Relaxed structures from a DFT study of these cases:
- a Si vacancy near the interface of nitrided SiO2 on 4H-SiC(11-20)
- a Si vacancy with added 4 H near the interface of nitrided SiO2 on 4H-SiC(11-20)

They can include metastable forms and reference structures, such as a clean host or a free molecule. Learned potentials proposed many of the starting structures, and made any amorphous part.

A periodic cell (C68H4N12O60Si106, charge -1, net moment 3 μB), relaxed in r2SCAN:
250
Lattice="10.6618 0 0 0 10.0772 0 0.2082 1.0451 27.3764" pbc="T T T"
Si 2.633 0.171 0.599
C 2.721 2.132 0.559
Si 0.945 2.883 0.636
Si 8.014 0.403 0.728
Si 9.948 5.388 0.683
Si 6.195 7.818 0.711
C 6.3 9.692 0.699
Si 6.265 2.855 0.783
N 0.874 4.646 0.849
Si 4.585 5.288 0.778
Si 0.934 7.842 0.771
N 1.003 9.606 0.846
N 7.851 2.154 0.905
N 6.21 4.608 0.894
N 4.62 7.041 0.901
N 10.007 7.139 0.895
C 0.038 2.129 2.129
C 8.931 4.67 2.121
C 7.202 7.173 2.148
C 3.616 9.661 2.124
Si 0.073 0.24 2.171
Si 5.373 0.265 2.2
C 5.344 2.149 2.242
Si 3.579 2.747 2.203
Si 8.908 2.779 2.177
C 3.58 4.644 2.216
Si 1.816 5.274 2.204
Si 7.161 5.286 2.198
C 1.872 7.155 2.217
Si 3.643 7.755 2.208
Si 8.977 7.801 2.181
C 8.96 9.703 2.154
Si 2.716 0.221 3.712
Si 8.066 0.25 3.737
C 2.69 2.12 3.723
C 8.06 2.153 3.747
Si 0.914 2.754 3.724
C 0.931 4.647 3.745
Si 9.818 5.285 3.729
C 9.827 7.186 3.746
Si 6.295 7.801 3.733
C 0.935 9.689 3.736
C 6.283 9.693 3.724
Si 6.268 2.77 3.764
C 6.282 4.663 3.755
Si 4.491 5.276 3.763
C 4.514 7.178 3.761
Si 0.954 7.796 3.755
Si 0.057 0.241 5.285
Si 5.391 0.242 5.273
C 0.046 2.135 5.272
C 5.377 2.137 5.284
Si 3.596 2.753 5.277
Si 8.934 2.764 5.293
C 3.6 4.643 5.286
C 8.936 4.653 5.271
Si 1.822 5.275 5.288
Si 7.16 5.285 5.293
C 1.837 7.173 5.283
C 7.172 7.18 5.269
Si 3.616 7.798 5.291
Si 8.946 7.802 5.288
C 3.61 9.688 5.259
C 8.941 9.691 5.275
C 2.712 2.135 6.816
C 8.044 2.139 6.826
Si 0.935 2.759 6.821
Si 6.267 2.764 6.827
C 0.938 4.647 6.82
C 6.272 4.653 6.823
Si 4.494 5.278 6.829
Si 9.825 5.282 6.823
C 4.501 7.175 6.82
C 9.831 7.177 6.818
Si 0.946 7.798 6.823
Si 6.276 7.802 6.813
C 0.943 9.688 6.822
C 6.274 9.69 6.806
Si 2.718 10.318 6.816
Si 8.051 10.321 6.824
C 5.377 2.137 8.349
C 1.84 7.174 8.344
C 7.164 7.18 8.337
Si 5.386 10.321 8.349
C 10.709 2.135 8.354
Si 3.602 2.761 8.367
Si 8.932 2.76 8.376
C 3.604 4.649 8.357
C 8.935 4.649 8.357
Si 1.828 5.279 8.363
Si 7.16 5.286 8.369
Si 3.614 7.799 8.364
Si 8.941 7.798 8.364
C 3.607 9.689 8.351
C 8.939 9.688 8.358
Si 10.715 10.318 8.374
C 2.707 2.135 9.903
C 8.041 2.134 9.912
Si 0.93 2.756 9.905
Si 6.263 2.768 9.892
C 0.936 4.643 9.891
C 6.272 4.647 9.892
Si 4.501 5.279 9.902
Si 9.82 5.278 9.909
C 4.506 7.178 9.894
C 9.845 7.173 9.88
Si 0.952 7.796 9.886
Si 6.275 7.809 9.898
C 0.945 9.686 9.914
C 6.274 9.693 9.874
Si 2.718 10.318 9.906
Si 8.054 10.316 9.912
C 7.284 7.108 11.266
C 10.71 2.126 11.438
C 5.371 2.169 11.413
C 8.932 4.629 11.448
C 3.614 4.65 11.425
Si 1.835 5.273 11.427
C 1.841 7.179 11.397
Si 3.627 7.807 11.437
C 3.606 9.702 11.443
C 8.947 9.69 11.445
Si 5.384 10.339 11.396
Si 8.924 2.745 11.473
Si 3.588 2.771 11.451
Si 7.154 5.278 11.453
Si 8.98 7.8 11.451
Si 10.722 10.307 11.479
C 6.289 9.942 12.931
C 2.671 2.146 13.034
C 8.031 2.135 13.047
Si 0.896 2.725 13.011
Si 6.253 2.782 12.988
C 0.939 4.63 12.97
C 6.269 4.674 13.011
Si 4.486 5.285 12.994
Si 9.844 5.287 12.966
C 4.359 7.117 12.996
C 9.904 7.171 12.955
Si 0.998 7.787 12.971
Si 2.713 10.339 13.004
Si 8.087 10.282 13.027
C 0.962 9.676 13.073
N 2.019 7.115 14.246
N 10.589 1.999 14.322
N 5.219 2.185 14.281
N 3.494 4.622 14.314
Si 1.894 5.373 14.406
N 7.379 7.113 14.402
N 9.025 9.578 14.355
Si 5.346 10.499 14.389
Si 9.008 2.777 14.543
Si 3.638 2.886 14.472
C 9.019 4.661 14.55
Si 7.249 5.445 14.465
Si 3.61 7.841 14.495
Si 8.906 7.79 14.452
C 3.66 9.704 14.488
Si 10.601 10.323 14.557
H 3.14 10.062 15.387
O 6.343 10.147 15.6
O 0.951 5.128 15.732
O 9.776 7.135 15.732
H 8.434 2.264 15.808
O 6.456 4.843 15.775
Si 10.01 5.516 15.897
O 4.158 7.328 15.935
O 3.128 2.517 16
O 0.463 9.903 16.081
O 4.166 4.673 17.135
Si 5.761 5.017 17.192
Si 6.421 10 17.168
Si 3.342 3.316 17.408
O 9.563 5.067 17.401
Si 4.675 7.57 17.436
O 7.816 9.337 17.581
O 5.874 6.531 17.742
O 5.185 9.087 17.657
Si 0.556 9.959 17.705
O 6.434 1.379 17.825
O 0.424 1.429 18.137
O 1.916 3.583 18.099
O 6.416 3.981 18.248
O 1.978 9.403 18.251
O 4.226 2.486 18.503
O 3.483 7.316 18.507
O 10.11 9.145 18.59
Si 5.834 2.555 18.717
Si 0.957 2.659 19.012
Si 9.89 5.02 18.972
Si 8.551 9.283 19.006
O 0.455 6.034 19.322
Si 2.769 8.498 19.337
O 10.33 3.533 19.442
O 7.909 8.026 19.797
O 8.638 5.488 19.907
O 8.279 10.585 19.951
O 3.939 9.343 20.068
O 6.303 2.333 20.238
O 1.821 2.156 20.285
O 1.807 7.905 20.506
Si 0.679 6.784 20.739
Si 8.451 6.862 20.761
Si 7.214 1.206 20.957
O 9.917 7.396 21.236
Si 4.567 9.789 21.477
O 6.154 10.15 21.465
Si 2.357 1.834 21.753
O 3.755 1.046 21.87
O 1.055 5.713 21.907
O 7.479 6.626 22.027
O 8.066 1.961 22.121
O 1.181 0.971 22.476
O 4.31 8.587 22.532
O 2.643 3.171 22.631
O 9.694 4.117 22.646
O 7.013 4.22 22.937
Si 8.336 3.277 23.032
Si 0.191 5.159 23.163
Si 6.851 5.799 23.282
O 5.313 6.308 23.547
Si 4.946 7.885 23.834
O 10.186 6.37 23.973
O 6.399 8.535 24.054
Si 1.027 10.842 24.071
Si 2.315 3.393 24.198
O 1.206 4.548 24.256
O 10.139 10.717 24.439
O 1.914 9.585 24.523
O 8.593 2.791 24.565
O 7.695 5.988 24.663
O 1.649 2.059 24.824
O 8.89 8.263 25.049
O 7.563 10.527 25.011
O 3.605 3.744 25.088
Si 9.102 6.662 25.114
O 4.013 8.221 25.13
Si 8.899 1.336 25.192
Si 7.435 8.938 25.197
Si 2.856 9.171 25.77
Si 4.043 3.994 26.62
O 9.537 6.125 26.577
O 6.905 8.402 26.619
O 3.396 10.491 26.611
O 9.17 1.32 26.779
O 5.596 3.476 26.827
H 0.411 3.619 26.777
O 4.112 5.623 26.841
O 1.89 8.368 26.792
H 5.97 11.083 27.185

A periodic cell (C68H4N12O60Si106, charge -1, net moment 1 μB), relaxed in r2SCAN:
250
Lattice="10.6618 0 0 0 10.0772 0 0.2082 1.0451 27.3764" pbc="T T T"
Si 2.65 0.153 0.618
C 2.736 2.111 0.573
Si 0.96 2.858 0.65
Si 8.032 0.378 0.741
Si 9.965 5.365 0.687
Si 6.212 7.792 0.732
C 6.32 9.664 0.718
Si 6.278 2.828 0.791
Si 4.602 5.263 0.792
Si 0.953 7.821 0.783
N 7.865 2.128 0.911
N 0.89 4.622 0.854
N 6.226 4.581 0.9
N 4.639 7.015 0.921
N 10.026 7.115 0.903
N 1.022 9.584 0.861
C 0.055 2.103 2.14
C 8.949 4.642 2.123
C 3.636 9.633 2.14
Si 0.092 0.214 2.187
Si 5.394 0.235 2.221
Si 3.598 2.72 2.218
Si 8.924 2.752 2.184
C 3.598 4.616 2.228
Si 1.834 5.248 2.213
Si 7.179 5.256 2.208
C 1.893 7.129 2.226
C 7.223 7.144 2.166
Si 3.664 7.727 2.23
Si 8.998 7.773 2.193
C 8.979 9.675 2.164
C 5.361 2.119 2.251
Si 2.738 0.19 3.732
Si 8.086 0.22 3.75
C 2.708 2.09 3.736
Si 0.933 2.726 3.735
Si 9.837 5.256 3.734
C 6.304 9.66 3.745
C 8.078 2.123 3.752
Si 6.285 2.737 3.775
C 0.951 4.619 3.752
C 6.301 4.631 3.762
Si 4.511 5.246 3.777
C 4.538 7.147 3.784
C 9.85 7.157 3.754
Si 0.978 7.766 3.77
Si 6.32 7.768 3.765
C 0.957 9.66 3.75
Si 0.079 0.211 5.299
C 0.064 2.106 5.28
C 5.394 2.095 5.291
Si 3.615 2.719 5.291
Si 8.951 2.732 5.296
C 3.62 4.611 5.297
C 8.954 4.621 5.271
Si 1.845 5.246 5.296
Si 7.179 5.248 5.302
C 1.87 7.143 5.297
C 7.198 7.143 5.309
Si 3.649 7.765 5.323
Si 8.973 7.77 5.3
C 3.634 9.653 5.281
C 8.964 9.659 5.284
Si 5.414 10.276 5.302
C 2.727 2.101 6.827
C 8.059 2.103 6.823
Si 0.953 2.732 6.827
Si 6.277 2.714 6.835
C 0.955 4.621 6.824
C 6.285 4.603 6.817
Si 4.515 5.245 6.843
Si 9.844 5.255 6.82
C 9.872 7.148 6.816
Si 0.987 7.771 6.84
C 6.3 9.639 6.837
C 0.967 9.66 6.837
Si 2.745 10.282 6.84
Si 8.071 10.286 6.832
C 4.538 7.139 6.858
Si 6.315 7.754 6.885
C 5.378 2.059 8.345
C 8.951 4.615 8.345
C 10.722 2.113 8.359
Si 3.619 2.727 8.373
Si 8.944 2.735 8.364
C 3.61 4.619 8.362
Si 7.168 5.225 8.361
Si 1.845 5.262 8.364
C 7.224 7.107 8.41
C 1.893 7.154 8.368
Si 3.689 7.765 8.426
Si 8.977 7.763 8.357
C 3.628 9.651 8.382
C 8.958 9.659 8.361
Si 5.413 10.241 8.396
Si 0.069 10.296 8.38
C 6.228 4.529 9.826
C 2.714 2.126 9.917
C 8.037 2.118 9.884
Si 6.249 2.692 9.875
Si 0.937 2.756 9.901
C 0.941 4.639 9.889
Si 4.508 5.263 9.899
Si 9.822 5.275 9.885
C 9.903 7.161 9.855
Si 0.995 7.788 9.895
C 6.307 9.618 9.932
C 0.959 9.683 9.929
Si 2.734 10.304 9.92
Si 8.052 10.308 9.899
C 4.608 7.149 9.976
Si 6.587 7.636 10.159
Si 7.039 5.302 11.316
Si 8.892 7.907 11.265
C 5.367 2.094 11.429
C 10.698 2.161 11.431
Si 8.888 2.758 11.431
C 3.611 4.664 11.444
C 8.875 4.658 11.399
Si 1.829 5.275 11.421
C 1.883 7.181 11.428
C 8.969 9.772 11.431
Si 5.399 10.252 11.43
Si 3.589 2.76 11.463
Si 3.692 7.801 11.474
C 3.6 9.691 11.471
Si 10.721 10.346 11.471
Si 9.781 5.327 12.89
C 9.806 7.21 12.865
Si 0.956 7.815 12.934
C 7.963 2.118 13.008
C 2.637 2.164 13.044
Si 0.859 2.757 12.999
Si 6.214 2.779 12.951
C 0.885 4.661 12.959
C 6.21 4.653 12.955
Si 4.484 5.349 12.996
C 6.242 9.526 13.004
Si 8.018 10.282 12.973
Si 2.686 10.352 13.011
C 4.681 7.285 13.102
C 0.928 9.703 13.076
C 6.087 7.973 13.259
N 7.146 7.269 14.001
N 2.003 7.138 14.206
N 10.52 2.045 14.31
N 5.203 2.154 14.257
N 3.457 4.667 14.304
Si 7.139 5.474 14.318
Si 8.813 7.878 14.288
N 8.964 9.619 14.317
Si 1.834 5.41 14.385
Si 5.315 10.46 14.38
Si 8.92 2.802 14.488
Si 3.623 2.907 14.453
C 8.903 4.727 14.472
Si 3.569 7.864 14.503
C 3.612 9.722 14.508
Si 10.551 10.362 14.537
H 3.099 10.094 15.403
O 9.421 7.149 15.647
O 6.307 10.125 15.605
O 6.396 5.112 15.72
O 0.817 5.252 15.686
H 8.35 2.337 15.774
Si 9.863 5.564 15.839
O 3.132 2.565 15.997
O 4.11 7.372 15.961
O 0.387 9.931 16.07
O 4.14 4.738 17.111
Si 5.722 5.12 17.164
Si 6.364 10.034 17.18
Si 3.33 3.374 17.399
O 9.473 5.147 17.366
Si 4.606 7.631 17.466
O 7.745 9.351 17.601
O 5.108 9.154 17.678
Si 0.504 10.001 17.694
O 6.404 1.429 17.793
O 5.818 6.606 17.786
O 0.398 1.473 18.118
O 1.897 3.626 18.079
O 6.428 4.032 18.129
O 1.922 9.435 18.243
O 4.227 2.576 18.505
O 3.416 7.354 18.526
O 10.058 9.185 18.574
Si 5.84 2.63 18.676
Si 9.832 5.075 18.934
Si 0.924 2.71 18.991
Si 8.506 9.32 19.014
O 0.4 6.082 19.296
Si 2.702 8.541 19.349
O 10.284 3.584 19.378
O 7.869 8.074 19.823
O 8.586 5.53 19.882
O 8.257 10.64 19.934
O 3.87 9.387 20.073
O 6.339 2.436 20.191
O 1.769 2.219 20.282
O 1.744 7.941 20.513
Si 0.63 6.803 20.732
Si 8.408 6.889 20.765
Si 7.194 1.275 20.933
O 9.876 7.412 21.24
O 6.112 10.227 21.407
Si 4.534 9.842 21.465
Si 2.321 1.88 21.747
O 3.727 1.103 21.85
O 1.017 5.719 21.884
O 7.446 6.637 22.029
O 8.038 1.993 22.12
O 1.165 0.993 22.47
O 4.318 8.638 22.525
O 2.612 3.209 22.632
O 9.678 4.126 22.658
O 6.995 4.238 22.959
Si 8.318 3.294 23.052
Si 10.837 5.175 23.163
Si 6.832 5.819 23.298
O 5.294 6.336 23.545
Si 4.943 7.917 23.827
O 10.166 6.39 23.962
O 6.402 8.551 24.052
Si 1.012 10.86 24.067
Si 2.3 3.417 24.207
O 1.2 4.584 24.257
O 10.121 10.729 24.423
O 1.903 9.61 24.528
O 8.576 2.794 24.578
O 7.684 6.011 24.672
O 1.621 2.083 24.818
O 7.552 10.533 25.03
O 3.595 3.743 25.098
Si 9.099 6.674 25.124
O 4.005 8.243 25.116
O 8.89 8.276 25.064
Si 8.891 1.338 25.203
Si 7.429 8.943 25.211
Si 2.849 9.183 25.771
Si 4.051 3.977 26.633
O 9.551 6.119 26.574
O 6.901 8.388 26.625
O 3.402 10.492 26.615
O 9.183 1.303 26.784
O 5.604 3.455 26.832
H 0.428 3.595 26.788
O 1.898 8.363 26.79
O 4.125 5.605 26.852
H 5.984 11.057 27.207

A periodic cell (C68H4N12O60Si106), relaxed in r2SCAN:
250
Lattice="10.6618 0 0 0 10.0772 0 0.2082 1.0451 27.3764" pbc="T T T"
Si 2.649 0.156 0.613
C 2.736 2.114 0.572
Si 0.961 2.862 0.645
Si 8.031 0.381 0.736
Si 9.964 5.369 0.684
Si 6.211 7.796 0.726
C 6.319 9.668 0.715
Si 6.278 2.832 0.787
Si 4.602 5.267 0.788
Si 0.951 7.825 0.78
N 7.865 2.131 0.912
N 0.889 4.625 0.856
N 6.226 4.585 0.901
N 4.638 7.018 0.921
N 10.025 7.118 0.904
N 1.02 9.588 0.862
C 0.055 2.107 2.14
C 8.949 4.646 2.125
C 3.635 9.637 2.14
Si 0.091 0.218 2.183
Si 5.392 0.24 2.216
Si 3.597 2.723 2.212
Si 8.925 2.756 2.18
C 3.597 4.62 2.228
Si 1.834 5.252 2.209
Si 7.179 5.261 2.204
C 1.891 7.133 2.227
C 7.221 7.149 2.165
Si 3.662 7.731 2.224
Si 8.996 7.777 2.189
C 8.978 9.679 2.164
C 5.361 2.123 2.25
Si 2.737 0.194 3.726
Si 8.085 0.224 3.744
C 2.708 2.094 3.736
Si 0.933 2.73 3.73
Si 9.837 5.26 3.729
C 6.303 9.664 3.744
C 8.078 2.127 3.753
Si 6.285 2.741 3.77
C 0.951 4.622 3.753
C 6.3 4.636 3.762
Si 4.511 5.25 3.772
C 4.537 7.151 3.783
C 9.849 7.16 3.754
Si 0.977 7.771 3.765
Si 6.318 7.772 3.756
C 0.956 9.664 3.751
Si 0.078 0.215 5.293
Si 5.412 0.206 5.293
C 0.064 2.11 5.281
C 5.394 2.101 5.292
Si 3.615 2.724 5.285
Si 8.952 2.736 5.292
C 3.62 4.615 5.299
C 8.954 4.625 5.273
Si 1.844 5.249 5.292
Si 7.179 5.253 5.296
C 1.868 7.147 5.298
C 7.197 7.148 5.305
Si 3.646 7.77 5.314
Si 8.972 7.774 5.293
C 3.632 9.658 5.281
C 8.963 9.663 5.284
C 2.727 2.106 6.829
C 8.059 2.108 6.825
Si 0.954 2.735 6.822
Si 6.278 2.72 6.829
C 0.956 4.624 6.827
C 6.285 4.609 6.821
Si 4.514 5.248 6.837
Si 9.845 5.257 6.815
C 9.871 7.151 6.818
Si 0.986 7.774 6.834
C 6.298 9.646 6.836
C 0.966 9.663 6.838
Si 2.743 10.288 6.832
Si 8.07 10.291 6.825
C 4.535 7.144 6.857
Si 6.31 7.761 6.865
C 5.38 2.069 8.347
C 8.952 4.617 8.349
Si 8.978 7.767 8.346
C 10.724 2.115 8.362
Si 3.619 2.732 8.368
Si 8.946 2.736 8.359
C 3.613 4.626 8.368
Si 7.17 5.227 8.358
Si 1.845 5.262 8.362
C 7.222 7.115 8.397
C 1.888 7.156 8.373
Si 3.681 7.772 8.412
C 3.625 9.656 8.383
C 8.957 9.661 8.363
Si 0.068 10.3 8.374
Si 5.406 10.255 8.382
C 6.237 4.537 9.838
C 2.716 2.129 9.921
C 8.04 2.116 9.888
Si 6.254 2.694 9.873
Si 0.937 2.754 9.9
C 0.943 4.639 9.894
Si 4.516 5.261 9.899
Si 9.822 5.265 9.886
C 9.884 7.158 9.864
Si 0.99 7.79 9.893
C 6.301 9.629 9.925
C 0.954 9.682 9.932
Si 2.729 10.308 9.914
Si 8.053 10.312 9.892
C 4.615 7.155 9.979
Si 6.54 7.679 10.083
Si 7.066 5.277 11.338
Si 8.893 7.901 11.271
C 5.372 2.086 11.432
C 10.701 2.149 11.436
Si 8.895 2.743 11.432
C 8.89 4.634 11.408
Si 1.832 5.271 11.422
C 1.885 7.179 11.431
C 8.956 9.758 11.437
Si 5.386 10.25 11.423
Si 3.591 2.758 11.465
C 3.62 4.67 11.452
Si 3.694 7.813 11.468
C 3.596 9.691 11.473
Si 10.718 10.338 11.472
Si 9.784 5.307 12.895
C 9.782 7.198 12.871
Si 0.959 7.814 12.932
C 7.969 2.103 13.016
C 2.64 2.16 13.048
Si 0.862 2.751 13
Si 6.221 2.754 12.954
C 6.215 4.62 12.971
C 0.891 4.656 12.965
Si 4.5 5.327 13.006
C 6.248 9.489 13.022
Si 8.033 10.277 12.986
Si 2.682 10.351 13.01
C 4.731 7.283 13.093
C 0.925 9.696 13.082
C 6.097 7.976 13.344
N 7.115 7.291 13.978
N 2.026 7.129 14.192
N 10.528 2.043 14.318
N 5.205 2.127 14.255
N 3.466 4.658 14.309
Si 7.138 5.421 14.332
Si 8.839 7.894 14.303
N 8.976 9.621 14.331
Si 1.841 5.4 14.39
Si 5.304 10.452 14.402
Si 8.926 2.786 14.499
Si 3.623 2.894 14.462
C 8.904 4.717 14.479
Si 3.572 7.863 14.511
C 3.606 9.714 14.507
Si 10.569 10.365 14.555
H 3.091 10.077 15.406
O 6.318 10.097 15.597
O 6.4 5.156 15.741
O 0.813 5.273 15.682
O 9.386 7.141 15.656
H 8.354 2.325 15.784
Si 9.857 5.558 15.856
O 4.143 7.358 15.943
O 3.14 2.555 16.001
O 0.403 9.923 16.075
O 4.139 4.731 17.105
Si 5.716 5.124 17.189
Si 6.364 10.032 17.183
Si 3.329 3.367 17.41
O 9.468 5.142 17.373
Si 4.596 7.633 17.47
O 7.738 9.343 17.604
O 5.093 9.159 17.655
Si 0.504 10.006 17.71
O 6.394 1.438 17.761
O 5.803 6.61 17.809
O 0.379 1.48 18.11
O 1.89 3.618 18.071
O 6.43 4.028 18.129
O 1.925 9.46 18.261
O 4.229 2.574 18.511
O 3.38 7.358 18.491
O 10.053 9.177 18.564
Si 5.843 2.623 18.678
Si 9.827 5.075 18.95
Si 0.917 2.708 18.995
Si 8.504 9.312 19.02
O 0.394 6.085 19.295
O 10.279 3.584 19.38
Si 2.699 8.541 19.356
O 7.863 8.066 19.821
O 8.577 5.529 19.885
O 8.258 10.636 19.93
O 3.898 9.348 20.068
O 6.346 2.42 20.184
O 1.766 2.212 20.276
O 1.739 7.941 20.512
Si 0.626 6.802 20.737
Si 8.402 6.887 20.774
Si 7.199 1.265 20.942
O 9.871 7.414 21.239
O 6.118 10.216 21.408
Si 4.54 9.827 21.466
Si 2.322 1.872 21.743
O 3.726 1.092 21.82
O 1.013 5.715 21.88
O 7.44 6.636 22.035
O 8.042 1.989 22.12
O 1.168 0.985 22.466
O 4.316 8.633 22.532
O 2.62 3.198 22.626
O 9.678 4.122 22.653
O 6.995 4.234 22.957
Si 8.319 3.292 23.053
Si 10.837 5.169 23.162
Si 6.828 5.812 23.304
O 5.292 6.33 23.551
Si 4.943 7.911 23.834
O 10.166 6.383 23.962
O 6.403 8.546 24.053
Si 1.014 10.855 24.065
Si 2.305 3.412 24.201
O 1.204 4.577 24.25
O 10.124 10.726 24.422
O 1.906 9.605 24.526
O 8.579 2.793 24.579
O 7.684 6.004 24.675
O 1.627 2.078 24.813
O 7.554 10.531 25.03
O 3.599 3.742 25.094
Si 9.099 6.671 25.122
O 4.008 8.24 25.124
O 8.892 8.272 25.061
Si 8.894 1.336 25.201
Si 7.432 8.94 25.209
Si 2.85 9.181 25.77
Si 4.052 3.979 26.627
O 9.551 6.119 26.575
O 6.904 8.388 26.626
O 3.402 10.492 26.616
O 9.185 1.304 26.784
O 5.605 3.457 26.832
H 0.425 3.597 26.786
O 1.898 8.363 26.792
O 4.125 5.607 26.852
H 5.984 11.061 27.204
